Relaxed point defects in CdZnGe2As4 (I-4)

Each is one defect in a periodic cell, named by the atoms that it adds and removes. Nearby atoms may have rearranged, and its site needn't be the most stable one. Unless it was free, the lattice is the bulk crystal's, which may come from another functional.

One interstitial Cd atom (As24Cd7Ge12Zn6, charge +2), loosely relaxed in r2SCAN:
49
Lattice="2.9088 -8.7263 -5.6449 2.9088 8.7263 -5.6449 8.7263 -2.9088 5.6449" pbc="T T T"
Zn 5.83 -2.876 -8.453
Zn 5.836 2.888 -8.448
As 4.498 -4.444 -7.087
As 7.202 -1.34 -7.107
As 4.426 1.391 -7.093
Cd 2.932 -2.936 -5.661
Ge 5.83 0.027 -5.657
Cd 2.95 -8.7 -5.61
Ge 5.841 -5.84 -5.636
Cd 8.719 -2.842 -5.63
Ge 11.637 0.005 -5.633
Cd 8.747 2.88 -5.649
Cd 3 2.958 -5.602
As 4.481 -7.197 -4.153
As 7.188 -4.405 -4.213
As 4.448 -1.381 -4.226
As 10.271 -1.363 -4.156
As 7.173 1.42 -4.171
As 13.047 -4.358 -4.12
As 4.475 4.489 -4.141
Ge 5.718 -2.977 -2.913
Zn 8.733 0.045 -2.897
Ge 5.829 -8.734 -2.824
Zn 8.601 -5.752 -2.765
Ge 11.635 -2.875 -2.804
Ge 5.85 2.958 -2.819
Zn 3.077 -0.041 -2.749
As 7.346 -7.379 -1.461
As 10.15 -4.32 -1.486
As 7.299 -1.663 -1.531
As 4.348 1.581 -1.463
As 10.183 1.705 -1.499
As 7.331 4.353 -1.452
As 10.101 -10.117 -1.414
As 4.291 -4.304 -1.445
As 1.57 -1.487 -1.448
Cd 8.756 0.006 -0.071
Ge 8.709 -3.04 -0.017
Ge 2.938 -2.894 -0.006
Cd 5.764 -0.02 0.013
Ge 8.767 3.076 0.012
As 10.152 -7.368 1.457
As 7.349 -4.343 1.492
As 4.296 -1.536 1.499
As 7.381 1.605 1.544
As 10.093 -1.593 1.557
Ge 8.882 -5.761 2.744
Zn 5.852 -2.906 2.828
Ge 8.733 0.003 2.976

One interstitial Cd atom (As24Cd7Ge12Zn6, charge +1, atomic moments summing to 0.6 μB), relaxed in r2SCAN:
49
Lattice="2.9088 -8.7263 -5.6449 2.9088 8.7263 -5.6449 8.7263 -2.9088 5.6449" pbc="T T T"
Zn 5.836 -2.873 -8.453
Zn 5.791 2.87 -8.463
As 4.51 -4.448 -7.087
As 7.213 -1.35 -7.097
As 4.41 1.364 -7.093
Cd 2.955 -8.719 -5.631
Ge 5.843 -5.853 -5.637
Cd 8.719 -2.876 -5.612
Ge 5.829 0.018 -5.649
Ge 11.637 0.012 -5.622
Cd 2.982 2.939 -5.596
As 4.469 -7.208 -4.153
As 7.156 -4.42 -4.198
As 4.417 -1.384 -4.238
As 10.265 -1.362 -4.153
As 7.18 1.426 -4.171
As 13.045 -4.382 -4.145
As 4.47 4.484 -4.148
Ge 5.674 -2.997 -2.905
Zn 8.727 0.052 -2.867
Ge 5.833 -8.74 -2.824
Ge 11.631 -2.897 -2.825
Ge 5.859 2.969 -2.82
Zn 8.577 -5.746 -2.737
Zn 3.114 -0.01 -2.732
As 7.283 -1.653 -1.589
As 4.247 -4.341 -1.46
As 10.122 -4.3 -1.5
As 1.624 -1.465 -1.457
As 10.202 1.683 -1.53
As 7.354 4.347 -1.451
As 10.105 -10.107 -1.407
As 7.323 -7.378 -1.436
As 4.394 1.59 -1.443
Cd 11.646 -5.832 -0.056
Cd 8.746 0 -0.062
Cd 5.837 -5.803 0.019
Ge 8.727 -2.967 -0.03
Ge 2.937 -2.906 -0.011
Cd 5.8 -0.03 0.018
Ge 8.759 3.017 0.007
As 10.161 -7.345 1.441
As 7.391 -4.296 1.472
As 4.304 -1.543 1.491
As 10.133 -1.591 1.609
As 7.347 1.625 1.586
Ge 8.897 -5.719 2.752
Zn 5.867 -2.903 2.824
Ge 8.74 0.01 2.973

One interstitial Zn atom (As24Cd6Ge12Zn7, charge +2), relaxed in r2SCAN:
49
Lattice="2.9088 -8.7263 -5.6449 2.9088 8.7263 -5.6449 8.7263 -2.9088 5.6449" pbc="T T T"
Zn 5.833 -2.92 -8.512
Ge 8.579 -0.044 -8.485
Zn 5.78 2.881 -8.5
As 4.513 -4.418 -7.072
As 7.156 -1.421 -7.088
As 4.432 1.354 -7.125
Ge 5.804 -0.008 -5.66
Cd 2.933 2.913 -5.665
Ge 5.866 -5.835 -5.648
Cd 2.951 -2.918 -5.617
Cd 8.729 -2.921 -5.641
Ge 11.626 -0.031 -5.556
Cd 2.955 8.594 -5.618
As 4.408 -7.194 -4.23
As 12.977 -4.463 -4.177
As 7.211 -4.448 -4.169
As 4.473 -1.389 -4.168
As 7.214 1.367 -4.218
As 4.47 4.426 -4.203
As 10.244 -1.425 -4.143
Zn 8.744 -8.774 -3.024
Ge 5.847 2.892 -2.877
Zn 8.71 5.745 -2.858
Zn 8.772 -5.742 -2.809
Ge 5.84 -2.917 -2.844
Ge 11.635 -2.927 -2.816
Zn 2.946 -0.005 -2.84
Zn 8.713 -0.003 -2.836
As 7.321 -7.433 -1.485
As 4.312 -4.32 -1.547
As 1.541 -1.557 -1.529
As 7.368 -1.565 -1.474
As 4.319 1.543 -1.493
As 10.126 1.513 -1.502
As 7.319 4.272 -1.485
As 10.155 -10.076 -1.448
As 10.156 -4.285 -1.42
Ge 2.891 -2.991 -0.121
Cd 5.839 -0.006 -0.097
Ge 8.762 2.926 -0.097
Cd 5.8 -5.758 0.017
Ge 8.76 -2.899 -0.003
As 7.385 -4.288 1.443
As 10.099 -7.323 1.465
As 4.175 -1.57 1.459
As 10.149 -1.527 1.459
As 7.46 1.557 1.507
Ge 8.721 -5.83 2.796
Ge 8.884 0.02 2.845

One interstitial Ge atom (As24Cd6Ge13Zn6, charge +4), loosely relaxed in r2SCAN:
49
Lattice="2.9088 -8.7263 -5.6449 2.9088 8.7263 -5.6449 8.7263 -2.9088 5.6449" pbc="T T T"
Zn 5.829 -2.879 -8.535
Ge 8.467 -0.005 -8.508
Zn 5.735 2.891 -8.503
As 7.117 -1.406 -7.082
As 4.422 1.379 -7.115
As 4.539 -4.342 -7.046
Cd 8.715 -2.878 -5.653
Ge 5.776 0.01 -5.655
Cd 2.932 2.944 -5.665
Ge 5.855 -5.782 -5.632
Cd 2.96 -2.882 -5.587
Cd 2.945 8.504 -5.601
Ge 11.6 -0.02 -5.488
As 4.331 -7.161 -4.293
As 12.906 -4.477 -4.159
As 7.19 -4.394 -4.166
As 7.214 1.359 -4.227
As 4.48 4.447 -4.187
As 10.208 -1.42 -4.116
As 4.452 -1.338 -4.135
Ge 8.751 -8.821 -3.066
Ge 5.85 2.889 -2.881
Zn 8.726 -5.604 -2.753
Ge 5.818 -2.875 -2.838
Ge 11.616 -2.89 -2.792
Zn 2.931 0.019 -2.802
Zn 8.681 0.002 -2.83
Ge 11.623 2.896 -2.823
Zn 8.695 5.641 -2.809
As 7.337 -7.482 -1.562
As 4.335 -4.351 -1.583
As 1.558 -1.578 -1.518
As 10.113 1.501 -1.508
As 4.292 1.59 -1.475
As 10.156 -10.026 -1.424
As 10.168 -4.24 -1.373
As 7.374 -1.565 -1.447
As 7.272 4.25 -1.444
Ge 2.897 -3.053 -0.158
Cd 5.793 -0.011 -0.178
Ge 8.748 2.907 -0.117
Ge 8.776 -2.856 0.043
Cd 5.785 -5.715 0.066
As 10.094 -7.286 1.464
As 7.41 -4.274 1.456
As 4.115 -1.607 1.541
As 10.169 -1.485 1.489
As 7.463 1.629 1.629
Ge 8.95 0.071 2.887

One interstitial Ge atom (As24Cd6Ge13Zn6, charge +2), loosely relaxed in r2SCAN:
49
Lattice="2.9088 -8.7263 -5.6449 2.9088 8.7263 -5.6449 8.7263 -2.9088 5.6449" pbc="T T T"
Cd 5.81 -0.013 -11.265
Zn 5.846 -2.858 -8.483
Zn 5.793 2.889 -8.453
As 7.212 -1.344 -7.115
As 4.422 1.373 -7.084
As 4.468 -4.311 -7.03
Ge 5.788 -5.745 -5.608
Cd 2.874 -2.875 -5.557
Cd 8.691 -2.849 -5.599
Ge 5.824 0.013 -5.649
Ge 11.58 0.031 -5.597
Cd 2.931 2.938 -5.62
Cd 8.671 2.933 -5.626
As 4.432 -7.183 -4.176
As 12.993 -4.436 -4.169
As 4.478 -1.373 -4.165
As 7.176 1.395 -4.155
As 4.468 4.494 -4.184
As 7.207 -4.415 -4.145
As 10.25 -1.386 -4.132
Zn 2.879 -0.067 -2.868
Ge 5.796 2.935 -2.867
Ge 5.81 -8.65 -2.784
Zn 8.706 -5.837 -2.818
Ge 5.808 -2.916 -2.825
Ge 11.656 -2.9 -2.821
Zn 8.728 0.034 -2.815
Ge 11.649 2.895 -2.781
Zn 8.571 5.629 -2.7
As 4.111 1.684 -1.612
As 4.286 -4.281 -1.488
As 10.162 -4.327 -1.514
As 1.517 -1.517 -1.456
As 7.348 -1.544 -1.455
As 10.117 1.533 -1.452
As 10.086 -10.066 -1.414
As 7.326 -7.312 -1.422
As 7.231 4.201 -1.349
Cd 5.62 0.241 -0.232
Ge 8.803 -2.97 -0.056
Ge 2.924 -2.906 -0.049
Ge 8.742 2.874 0.011
Ge 6.982 -1.405 1.44
As 10.083 -7.342 1.501
As 7.37 -4.317 1.477
As 4.262 -1.487 1.484
As 10.115 -1.517 1.477
As 7.371 1.487 1.504
Ge 8.842 0.065 2.942

One interstitial Ge atom (As24Cd6Ge13Zn6, charge +1, atomic moments summing to 0.6 μB), loosely relaxed in r2SCAN:
49
Lattice="2.9088 -8.7263 -5.6449 2.9088 8.7263 -5.6449 8.7263 -2.9088 5.6449" pbc="T T T"
Zn 5.871 -2.839 -8.47
Zn 5.779 2.92 -8.433
As 4.479 -4.293 -7.054
As 7.21 -1.296 -7.106
As 4.413 1.378 -7.088
Ge 5.772 -5.723 -5.615
Cd 2.899 -2.863 -5.565
Cd 8.677 -2.828 -5.6
Ge 5.81 0.027 -5.636
Ge 11.605 0.026 -5.627
Cd 2.917 2.924 -5.604
Cd 8.706 2.973 -5.579
As 4.381 -7.126 -4.179
As 13.022 -4.427 -4.19
As 7.174 1.409 -4.151
As 4.463 4.482 -4.181
As 7.202 -4.41 -4.148
As 4.465 -1.352 -4.142
As 10.269 -1.376 -4.148
Ge 5.777 2.921 -2.851
Ge 5.767 -8.599 -2.809
Zn 8.699 -5.852 -2.833
Ge 5.801 -2.919 -2.821
Ge 11.667 -2.907 -2.845
Zn 2.854 -0.053 -2.849
Zn 8.727 0.031 -2.82
Ge 11.666 2.858 -2.799
Zn 8.521 5.636 -2.685
As 10.177 -4.354 -1.557
As 4.116 1.66 -1.573
As 4.29 -4.283 -1.465
As 1.53 -1.559 -1.46
As 7.357 -1.552 -1.476
As 10.105 -10.077 -1.447
As 7.315 -7.298 -1.413
As 10.111 1.522 -1.443
As 7.213 4.19 -1.331
Cd 5.638 0.197 -0.2
Ge 8.826 -2.992 -0.088
Ge 2.938 -2.897 -0.017
Cd 0.028 -0.013 -0.005
Ge 8.743 2.873 0.023
Ge 6.982 -1.547 1.434
As 10.115 -7.359 1.478
As 7.396 -4.284 1.528
As 4.245 -1.465 1.524
As 10.097 -1.534 1.471
As 7.352 1.48 1.476
Ge 8.828 0.069 2.907

As in place of one Cd atom (As25Cd5Ge12Zn6, charge +3), relaxed in r2SCAN:
48
Lattice="2.9088 -8.7263 -5.6449 2.9088 8.7263 -5.6449 8.7263 -2.9088 5.6449" pbc="T T T"
As 5.827 -0.001 -11.279
Zn 5.904 -2.9 -8.479
Zn 5.736 2.916 -8.455
Ge 8.716 -0.086 -8.438
As 4.432 -4.41 -7.152
As 7.185 -1.401 -7.051
As 4.434 1.368 -7.096
Ge 5.819 -5.811 -5.758
Cd 2.929 2.937 -5.661
Cd 8.682 -2.996 -5.599
Ge 5.785 -0.007 -5.627
Ge 11.596 -0.019 -5.564
Ge 5.843 5.819 -5.573
As 4.395 -7.225 -4.226
As 13.054 -4.407 -4.224
As 4.401 -1.398 -4.165
As 10.206 -1.419 -4.162
As 7.19 1.379 -4.205
As 4.46 4.417 -4.171
As 7.09 -4.511 -4.128
Ge 11.555 2.922 -2.856
Zn 8.734 -5.809 -2.829
Ge 5.787 -2.891 -2.826
Ge 11.64 -2.849 -2.827
Zn 8.679 -0.004 -2.835
Zn 2.922 0.073 -2.836
Ge 5.839 2.889 -2.849
Zn 8.742 5.73 -2.834
As 7.374 -7.399 -1.502
As 10.142 -4.292 -1.506
As 4.247 -4.244 -1.492
As 7.327 -1.543 -1.472
As 4.334 1.525 -1.471
As 10.115 1.506 -1.505
As 7.318 4.269 -1.464
As 10.165 -10.155 -1.412
As 1.494 -1.474 -1.425
Ge 8.756 -2.897 -0.058
Ge 8.745 2.886 -0.091
Cd 5.802 -5.831 -0.036
Cd 11.629 -5.822 -0.011
Cd 5.876 0.035 0.024
As 7.36 -4.283 1.397
As 10.129 -1.525 1.421
As 10.088 -7.307 1.479
As 4.336 -1.502 1.502
As 7.418 1.558 1.513
Ge 8.82 -0.015 2.785

As in place of one Zn atom (As25Cd6Ge12Zn5, charge +3), relaxed in r2SCAN:
48
Lattice="2.9088 -8.7263 -5.6449 2.9088 8.7263 -5.6449 8.7263 -2.9088 5.6449" pbc="T T T"
Zn 5.818 -2.882 -8.469
As 5.821 2.9 -8.465
Ge 8.766 -0.03 -8.392
As 4.437 -4.445 -7.157
As 7.202 -1.374 -7.096
As 4.363 1.375 -7.044
Ge 5.823 -5.755 -5.683
Cd 3 -2.876 -5.699
Ge 11.647 -0.099 -5.682
Cd 8.731 -2.922 -5.643
Ge 5.882 0.01 -5.624
Cd 8.762 2.832 -5.575
Ge 5.753 5.818 -5.614
As 4.454 -7.261 -4.234
As 7.204 -4.452 -4.174
As 13.006 -4.45 -4.186
As 10.243 -1.384 -4.173
As 4.435 -1.347 -4.19
As 7.17 1.408 -4.122
As 4.434 4.436 -4.133
Ge 5.846 -2.887 -2.921
Ge 11.613 -2.937 -2.899
Zn 8.771 -5.828 -2.837
Zn 2.91 0.024 -2.823
Zn 8.701 -0.007 -2.814
Ge 5.791 2.917 -2.786
Ge 11.603 2.918 -2.766
Zn 8.701 5.801 -2.834
As 10.137 -10.116 -1.53
As 10.127 -4.277 -1.461
As 7.301 -1.564 -1.463
As 1.542 -1.535 -1.477
As 10.079 1.531 -1.465
As 7.331 4.284 -1.469
As 7.391 -7.344 -1.444
As 4.346 -4.278 -1.42
As 4.273 1.522 -1.44
Cd 11.561 5.766 -0.055
Ge 8.723 -2.916 -0.035
Cd 5.827 0.01 0.005
Ge 8.706 2.914 -0.017
Cd 11.585 0.088 0.062
As 10.115 -7.309 1.412
As 10.096 -1.556 1.448
As 7.372 -4.298 1.463
As 4.273 -1.504 1.451
As 7.364 1.518 1.452
Ge 8.746 0.002 2.769

Cd in place of one As atom (As23Cd7Ge12Zn6, charge +1), relaxed in r2SCAN:
48
Lattice="2.9088 -8.7263 -5.6449 2.9088 8.7263 -5.6449 8.7263 -2.9088 5.6449" pbc="T T T"
Zn 5.743 -3.038 -8.576
Ge 8.698 -0.08 -8.529
Zn 5.766 2.862 -8.471
As 7.167 -1.525 -7.298
As 4.39 -4.437 -7.094
As 4.391 1.313 -7.134
Ge 5.926 -0.084 -5.842
Ge 5.77 -5.817 -5.638
Cd 8.584 -2.844 -5.589
Ge 11.664 -0.025 -5.637
Cd 2.92 2.846 -5.618
Ge 5.817 5.811 -5.65
As 4.429 -7.225 -4.168
As 7.153 -4.457 -4.159
As 13.01 -4.445 -4.189
As 10.286 -1.432 -4.209
As 4.501 -1.341 -4.246
As 4.487 4.38 -4.209
Cd 7.154 1.332 -4.102
Ge 5.794 -2.905 -2.866
Zn 2.991 0.036 -2.852
Zn 8.678 -5.844 -2.808
Ge 11.622 -2.967 -2.825
Zn 8.705 5.861 -2.79
Ge 5.896 3.074 -2.671
Zn 9.055 -0.147 -2.604
As 10.132 -10.104 -1.454
As 7.324 -7.476 -1.482
As 4.262 -4.295 -1.481
As 10.059 -4.287 -1.46
As 1.583 -1.515 -1.495
As 7.313 -1.495 -1.507
As 4.299 1.641 -1.48
As 10.142 1.618 -1.41
As 7.345 4.446 -1.32
Cd 6.042 -5.676 -0.186
Cd 11.611 -5.782 0.017
Ge 8.712 -2.869 -0.004
Cd 0.024 -0.029 -0.011
Cd 5.784 0.053 -0.045
Ge 8.678 2.954 0.032
As 4.311 -1.526 1.423
As 10.096 -7.332 1.472
As 7.351 -4.254 1.521
As 10.074 -1.51 1.501
As 7.323 1.525 1.475
Ge 8.768 -5.796 2.823
Ge 8.701 0.017 2.835

Cd in place of one As atom (As23Cd7Ge12Zn6, charge -1), loosely relaxed in r2SCAN:
48
Lattice="2.9088 -8.7263 -5.6449 2.9088 8.7263 -5.6449 8.7263 -2.9088 5.6449" pbc="T T T"
Zn 5.783 -2.993 -8.543
Ge 8.69 -0.058 -8.48
Zn 5.754 2.893 -8.368
As 7.112 -1.44 -7.215
As 4.381 -4.435 -7.1
As 4.334 1.292 -7.13
Ge 5.808 -0.022 -5.73
Ge 5.707 -5.831 -5.591
Cd 8.6 -2.857 -5.642
Cd 2.97 2.928 -5.63
Ge 5.835 5.779 -5.613
As 13.015 -4.463 -4.195
As 7.137 -4.444 -4.173
As 4.419 -1.418 -4.217
As 10.276 -1.427 -4.246
As 4.373 -7.213 -4.094
Cd 7.252 1.342 -4.149
As 4.486 4.407 -4.149
Zn 8.72 -5.823 -2.878
Ge 11.617 -2.949 -2.889
Ge 5.779 -2.928 -2.828
Zn 2.972 0.013 -2.836
Zn 9.064 0.034 -2.801
Zn 8.692 5.823 -2.787
Ge 5.834 2.902 -2.715
As 7.354 -1.432 -1.589
As 10.153 -10.122 -1.472
As 7.397 -7.43 -1.55
As 10.059 -4.259 -1.503
As 1.601 -1.539 -1.471
As 4.341 -4.361 -1.357
As 4.205 1.615 -1.408
As 10.199 1.638 -1.407
As 7.297 4.364 -1.381
Ge 8.729 -2.812 -0.056
Cd 5.787 0.033 -0.053
Ge 8.761 -8.752 -0.023
Cd 6.056 -5.894 0.025
Cd 11.562 -5.804 -0.013
Cd 0.04 -0.035 0.004
Ge 8.709 2.957 -0.013
As 7.365 1.521 1.434
As 10.088 -7.341 1.492
As 7.379 -4.209 1.463
As 4.297 -1.517 1.45
As 10.135 -1.5 1.457
Ge 8.764 -5.754 2.808
Ge 8.734 -0.004 2.799

Cd in place of one As atom (As23Cd7Ge12Zn6, charge -3), relaxed in r2SCAN:
48
Lattice="2.9088 -8.7263 -5.6449 2.9088 8.7263 -5.6449 8.7263 -2.9088 5.6449" pbc="T T T"
Zn 5.758 -2.98 -8.498
Ge 8.735 -0.068 -8.482
Zn 5.778 2.907 -8.363
As 7.123 -1.427 -7.207
As 4.362 1.305 -7.165
As 4.33 -4.42 -7.085
Ge 5.828 0.024 -5.748
Ge 5.715 -5.821 -5.621
Cd 8.599 -2.866 -5.627
Cd 3.028 2.896 -5.576
Ge 5.882 5.758 -5.601
Cd 8.907 2.82 -5.476
As 4.37 -1.347 -4.31
As 13.026 -4.478 -4.222
As 7.095 -4.414 -4.164
As 10.286 -1.444 -4.228
As 4.407 -7.217 -4.097
Cd 7.243 1.253 -4.079
As 4.476 4.475 -4.112
Zn 8.655 -5.818 -2.89
Ge 11.631 -2.962 -2.91
Zn 2.952 0.024 -2.868
Ge 5.69 -2.865 -2.842
Zn 9.026 0.018 -2.82
Ge 11.664 2.911 -2.76
Ge 5.872 2.952 -2.799
Zn 8.737 5.8 -2.802
As 7.35 -1.384 -1.654
As 10.006 -4.238 -1.568
As 10.177 -10.131 -1.466
As 7.376 -7.404 -1.491
As 1.661 -1.572 -1.461
As 4.215 1.661 -1.476
As 7.316 4.369 -1.39
As 4.369 -4.43 -1.313
As 10.186 1.536 -1.342
Ge 8.649 -2.813 -0.079
Cd 5.796 0.079 -0.122
Ge 8.772 -8.763 -0.009
Cd 11.475 -5.751 -0.027
Cd 0.093 -0.056 -0.009
Ge 8.709 2.923 -0.021
As 4.369 -1.513 1.442
As 10.116 -1.522 1.437
As 7.338 1.536 1.45
As 10.103 -7.359 1.508
As 7.455 -4.242 1.514
Ge 8.731 -0.01 2.776

Cd in place of one As atom (As23Cd7Ge12Zn6, charge +2, atomic moments summing to 0.6 μB), relaxed in r2SCAN:
48
Lattice="2.9088 -8.7263 -5.6449 2.9088 8.7263 -5.6449 8.7263 -2.9088 5.6449" pbc="T T T"
Zn 5.741 -3.002 -8.543
Ge 8.713 -0.054 -8.521
Zn 5.787 2.877 -8.478
As 7.208 -1.502 -7.268
As 4.404 -4.447 -7.101
As 4.425 1.332 -7.131
Ge 5.904 -0.096 -5.802
Ge 5.774 -5.812 -5.626
Cd 8.611 -2.858 -5.572
As 4.432 -7.223 -4.172
As 7.169 -4.464 -4.154
As 13.023 -4.441 -4.201
As 10.321 -1.457 -4.208
As 4.498 -1.348 -4.234
As 4.457 4.403 -4.235
Cd 7.203 1.34 -4.033
Ge 5.802 -2.911 -2.859
Zn 2.951 0.025 -2.863
Zn 8.702 -5.847 -2.801
Ge 11.647 -2.98 -2.799
Ge 5.806 3.11 -2.674
Zn 9.061 -0.215 -2.598
As 10.13 -10.102 -1.465
As 7.339 -7.464 -1.474
As 4.257 -4.288 -1.483
As 10.065 -4.282 -1.453
As 1.562 -1.515 -1.501
As 7.302 -1.5 -1.494
As 4.278 1.623 -1.5
As 10.119 1.608 -1.451
As 7.346 4.416 -1.357
Cd 6.02 -5.683 -0.192
Ge 8.766 -8.75 0.011
Cd 11.612 -5.793 0.004
Ge 2.903 -2.893 -0.014
Ge 8.703 -2.877 0
Cd 11.623 -0.057 -0.001
Cd 0.022 -0.014 -0.019
Cd 5.775 0.065 -0.045
Ge 8.681 2.938 0.036
As 4.305 -1.514 1.419
As 10.106 -7.335 1.472
As 7.334 -4.263 1.518
As 10.072 -1.514 1.483
As 7.323 1.521 1.472
Ge 8.761 -5.8 2.809
Zn 5.787 -2.852 2.842
Ge 8.704 0.011 2.825

Cd in place of one As atom (As23Cd7Ge12Zn6, charge -2, atomic moments summing to 0.5 μB), relaxed in r2SCAN:
48
Lattice="2.9088 -8.7263 -5.6449 2.9088 8.7263 -5.6449 8.7263 -2.9088 5.6449" pbc="T T T"
Zn 5.77 -2.978 -8.519
Ge 8.719 -0.059 -8.48
Zn 5.773 2.901 -8.359
As 7.127 -1.434 -7.212
As 4.355 -4.427 -7.098
As 4.352 1.293 -7.144
Ge 5.82 -0.009 -5.74
Ge 5.707 -5.824 -5.608
Cd 8.608 -2.86 -5.634
Cd 3.002 2.908 -5.604
Ge 5.862 5.768 -5.61
Cd 8.919 2.805 -5.525
As 4.392 -1.393 -4.266
As 13.016 -4.468 -4.208
As 7.116 -4.426 -4.174
As 10.284 -1.431 -4.234
As 4.391 -7.214 -4.093
Cd 7.223 1.283 -4.099
As 4.474 4.451 -4.133
Zn 8.683 -5.819 -2.88
Ge 11.622 -2.952 -2.897
Zn 2.964 0.019 -2.855
Ge 5.742 -2.893 -2.836
Zn 9.042 0.048 -2.828
Ge 5.844 2.937 -2.764
Zn 8.716 5.81 -2.797
As 7.361 -1.407 -1.626
As 10.166 -10.128 -1.471
As 7.386 -7.414 -1.511
As 10.031 -4.247 -1.531
As 1.634 -1.551 -1.463
As 4.209 1.643 -1.446
As 10.2 1.59 -1.372
As 7.306 4.364 -1.388
As 4.366 -4.39 -1.337
Ge 8.684 -2.815 -0.064
Cd 5.792 0.055 -0.099
Ge 8.77 -8.761 -0.015
Cd 11.513 -5.785 -0.025
Cd 0.066 -0.047 0.002
Ge 8.708 2.938 -0.018
As 4.335 -1.513 1.442
As 10.124 -1.511 1.445
As 7.345 1.527 1.44
As 10.099 -7.354 1.503
As 7.414 -4.235 1.49
Ge 8.767 -5.784 2.849
Ge 8.73 -0.007 2.785

Cd in place of one Ge atom (As24Cd7Ge11Zn6, charge -2), relaxed in r2SCAN:
48
Lattice="2.9088 -8.7263 -5.6449 2.9088 8.7263 -5.6449 8.7263 -2.9088 5.6449" pbc="T T T"
Cd 5.826 -0.007 -11.277
Zn 5.864 -2.923 -8.514
Ge 8.732 -0.032 -8.463
Zn 5.777 2.906 -8.401
As 4.461 -4.445 -7.108
As 7.238 -1.44 -7.119
As 4.436 1.33 -7.051
Cd 2.923 -2.903 -5.65
Ge 5.896 -0.053 -5.657
Cd 8.721 2.861 -5.662
Ge 5.743 5.859 -5.671
Ge 5.766 -5.9 -5.628
Cd 8.792 -2.912 -5.595
As 4.391 4.497 -4.273
As 7.159 -4.451 -4.2
As 4.45 -1.375 -4.179
As 7.256 1.284 -4.245
As 4.395 -7.212 -4.096
As 13.048 -4.434 -4.123
As 10.318 -1.377 -4.131
Zn 8.745 -5.818 -2.873
Zn 8.708 -0.035 -2.873
Ge 5.795 -2.932 -2.837
Ge 11.674 -2.917 -2.814
Zn 2.873 0.017 -2.833
Cd 5.83 2.907 -2.806
Ge 11.595 2.898 -2.839
Zn 8.76 5.83 -2.76
As 10.161 -10.062 -1.47
As 7.374 -7.363 -1.501
As 10.108 -4.275 -1.479
As 1.484 -1.515 -1.535
As 7.316 -1.545 -1.477
As 10.052 1.54 -1.508
As 4.269 -4.261 -1.436
As 4.179 1.464 -1.404
As 7.446 4.355 -1.386
Ge 8.744 -8.723 -0.006
Ge 8.709 -2.904 -0.018
Cd 5.76 -0.007 0.011
Cd 11.618 0.06 -0.042
Ge 8.772 2.972 0.004
As 7.334 -4.293 1.448
As 10.093 -1.493 1.429
As 7.38 1.532 1.421
As 10.104 -7.328 1.475
As 4.272 -1.561 1.488
Ge 8.75 0.038 2.802

Cd in place of one Ge atom (As24Cd7Ge11Zn6, charge -1, atomic moments summing to 0.6 μB), relaxed in r2SCAN:
48
Lattice="2.9088 -8.7263 -5.6449 2.9088 8.7263 -5.6449 8.7263 -2.9088 5.6449" pbc="T T T"
Cd 5.831 -0.004 -11.278
Zn 5.868 -2.935 -8.49
Ge 8.727 -0.029 -8.456
Zn 5.774 2.911 -8.408
As 4.468 -4.448 -7.102
As 7.244 -1.441 -7.113
As 4.436 1.338 -7.061
Ge 5.889 -0.05 -5.654
Ge 5.763 -5.899 -5.603
Cd 2.92 -2.905 -5.649
Cd 8.787 -2.936 -5.613
As 7.259 1.314 -4.261
As 4.375 4.487 -4.306
As 7.166 -4.453 -4.198
As 4.453 -1.378 -4.185
As 4.39 -7.216 -4.091
As 13.063 -4.429 -4.115
As 10.308 -1.396 -4.149
Zn 8.741 -5.819 -2.867
Zn 8.706 -0.033 -2.865
Ge 5.801 -2.927 -2.84
Ge 11.67 -2.92 -2.8
Zn 2.877 0.001 -2.837
Cd 5.817 2.913 -2.77
Ge 11.6 2.904 -2.838
As 10.161 -10.061 -1.463
As 7.377 -7.368 -1.503
As 4.273 -4.26 -1.454
As 10.107 -4.281 -1.479
As 1.482 -1.514 -1.531
As 7.318 -1.539 -1.481
As 10.04 1.558 -1.513
As 4.159 1.47 -1.412
As 7.482 4.351 -1.409
Cd 11.595 0.031 -0.053
Ge 8.739 -8.723 0
Cd 5.822 -5.851 -0.041
Ge 2.852 -2.868 -0.027
Ge 8.712 -2.907 -0.014
Cd 5.763 -0.004 -0.001
Ge 8.777 2.969 0.04
As 7.33 -4.29 1.442
As 10.087 -1.496 1.439
As 7.373 1.527 1.427
As 10.1 -7.329 1.475
As 4.272 -1.548 1.485
Ge 8.749 0.038 2.818
Zn 5.869 -2.876 2.872

Zn in place of one As atom (As23Cd6Ge12Zn7, charge +1), loosely relaxed in r2SCAN:
48
Lattice="2.9088 -8.7263 -5.6449 2.9088 8.7263 -5.6449 8.7263 -2.9088 5.6449" pbc="T T T"
Zn 5.76 -3.013 -8.547
Ge 8.709 -0.068 -8.516
Zn 5.786 2.868 -8.471
As 7.176 -1.486 -7.256
As 4.4 -4.437 -7.095
As 4.41 1.331 -7.119
Ge 5.946 -0.04 -5.778
Ge 5.79 -5.814 -5.645
Cd 8.618 -2.865 -5.611
Cd 2.908 2.864 -5.629
Ge 5.82 5.808 -5.646
As 4.447 -7.221 -4.174
As 7.168 -4.453 -4.162
As 13.013 -4.442 -4.187
As 10.288 -1.425 -4.211
As 4.508 -1.344 -4.23
As 4.489 4.379 -4.203
Zn 7.018 1.319 -4.112
Ge 5.802 -2.916 -2.853
Zn 8.677 -5.84 -2.796
Ge 11.635 -2.953 -2.814
Zn 2.986 0.026 -2.848
Zn 8.713 5.854 -2.793
Zn 8.961 -0.06 -2.723
Ge 5.922 3.003 -2.732
As 10.137 -10.106 -1.457
As 7.32 -7.459 -1.459
As 4.274 -4.311 -1.459
As 10.071 -4.28 -1.462
As 1.579 -1.52 -1.49
As 7.318 -1.484 -1.532
As 4.308 1.622 -1.492
As 10.123 1.608 -1.439
As 7.345 4.399 -1.364
Cd 5.965 -5.758 -0.084
Ge 8.761 -8.753 0.007
Cd 11.617 -5.78 0.016
Ge 8.715 -2.862 -0.019
Cd 0.028 -0.024 -0.006
Cd 5.791 0.038 -0.044
Ge 8.683 2.947 0.031
As 4.311 -1.527 1.432
As 10.104 -7.33 1.475
As 7.351 -4.255 1.507
As 10.077 -1.51 1.494
As 7.321 1.524 1.479
Ge 8.765 -5.793 2.821
Ge 8.707 0.017 2.832
